Relaxed structures: Pbam Ru5Si3(010) on I4/mmm Sr4P2O(110)

5 cells of Ru5Si3(010) on 2 of Sr4P2O(110), with [101] along [1-10]; the film is strained by +4.9% and −1.9% in the plane and −1.0% along its normal. The learned potential PET-MAD placed the film on the substrate, for up to three pairs of terminations. DFT then relaxed up to 6 Å on each side of the interface, with the rest of the substrate held and the rest of the film rigid, and the same atoms of each slab alone.

The strained slab of Pbam Ru5Si3(010) alone (75 Ru and 45 Si atoms), relaxed in r2SCAN+rVV10:
120
Lattice="6.7825 0 0 0 15.9474 0 0 0 26.88" pbc="T T F"
Si 3.212 2.938 6.904
Si 5.926 6.128 6.904
Si 1.856 9.317 6.904
Si 4.569 12.507 6.904
Si 0.5 15.696 6.904
Ru 5.313 1.346 7.009
Ru 1.243 4.535 7.009
Ru 3.956 7.725 7.009
Ru 6.669 10.914 7.009
Ru 2.6 14.104 7.009
Si 3.265 0.29 7.897
Ru 1.269 1.841 7.941
Si 5.978 3.479 7.897
Ru 3.982 5.03 7.941
Si 1.909 6.669 7.897
Ru 6.695 8.22 7.941
Si 4.622 9.858 7.897
Ru 2.626 11.409 7.941
Si 0.552 13.048 7.897
Ru 5.339 14.599 7.941
Ru 3.922 2.412 9.14
Ru 6.635 5.601 9.14
Ru 2.565 8.791 9.14
Ru 5.278 11.98 9.14
Ru 1.209 15.17 9.14
Si 6.057 0.738 9.24
Si 1.987 3.928 9.24
Si 4.7 7.117 9.24
Si 0.631 10.307 9.24
Si 3.344 13.496 9.24
Ru 6.648 2.951 10.13
Ru 2.579 6.14 10.13
Ru 5.292 9.33 10.13
Ru 1.222 12.519 10.131
Ru 3.935 15.709 10.131
Ru 1.894 1.358 10.581
Ru 4.607 4.548 10.581
Ru 0.537 7.737 10.581
Ru 3.251 10.927 10.581
Ru 5.964 14.116 10.581
Si 4.072 2.312 11.589
Si 0.003 5.501 11.589
Si 2.716 8.691 11.589
Si 5.429 11.88 11.589
Si 1.359 15.07 11.589
Ru 5.988 0.797 11.711
Ru 1.918 3.986 11.711
Ru 4.631 7.176 11.711
Ru 0.562 10.365 11.711
Ru 3.275 13.555 11.711
Ru 3.276 0.274 12.781
Si 1.242 1.865 12.778
Ru 5.989 3.463 12.781
Si 3.955 5.054 12.778
Ru 1.919 6.653 12.781
Si 6.668 8.243 12.778
Ru 4.632 9.842 12.781
Si 2.599 11.433 12.778
Ru 0.562 13.032 12.781
Si 5.312 14.622 12.778
Ru 3.282 2.922 13.854
Ru 5.995 6.111 13.854
Ru 1.925 9.301 13.854
Ru 4.638 12.49 13.854
Ru 0.569 15.68 13.854
Si 5.198 1.432 14.061
Si 1.128 4.621 14.061
Si 3.841 7.811 14.061
Si 6.554 11 14.061
Si 2.485 14.19 14.061
Ru 0.608 2.357 14.976
Ru 3.321 5.546 14.976
Ru 6.035 8.736 14.976
Ru 1.965 11.925 14.976
Ru 4.678 15.115 14.976
Ru 2.651 0.756 15.42
Ru 5.364 3.945 15.42
Ru 1.294 7.134 15.42
Ru 4.007 10.324 15.42
Ru 6.72 13.513 15.42
Si 3.169 3.001 16.341
Si 5.882 6.191 16.341
Si 1.813 9.38 16.341
Si 4.526 12.57 16.341
Si 0.456 15.759 16.341
Ru 5.301 1.338 16.588
Ru 1.231 4.528 16.588
Ru 3.944 7.717 16.588
Ru 6.657 10.907 16.588
Ru 2.588 14.096 16.588
Si 3.354 0.218 17.576
Ru 1.242 1.833 17.55
Si 6.067 3.408 17.576
Ru 3.955 5.023 17.55
Si 1.998 6.597 17.576
Ru 6.668 8.212 17.55
Si 4.711 9.787 17.576
Ru 2.599 11.402 17.55
Si 0.641 12.976 17.576
Ru 5.311 14.591 17.55
Ru 3.868 2.441 18.804
Ru 6.581 5.63 18.804
Ru 2.511 8.82 18.804
Ru 5.224 12.009 18.804
Ru 1.155 15.199 18.804
Si 6.01 0.747 18.958
Si 1.941 3.936 18.958
Si 4.654 7.126 18.958
Si 0.584 10.315 18.958
Si 3.297 13.505 18.958
Ru 6.632 2.931 19.771
Ru 2.563 6.121 19.771
Ru 5.276 9.31 19.771
Ru 1.206 12.5 19.771
Ru 3.919 15.689 19.771
Ru 1.854 1.375 19.952
Ru 4.567 4.565 19.952
Ru 0.497 7.754 19.952
Ru 3.21 10.944 19.952
Ru 5.923 14.133 19.952
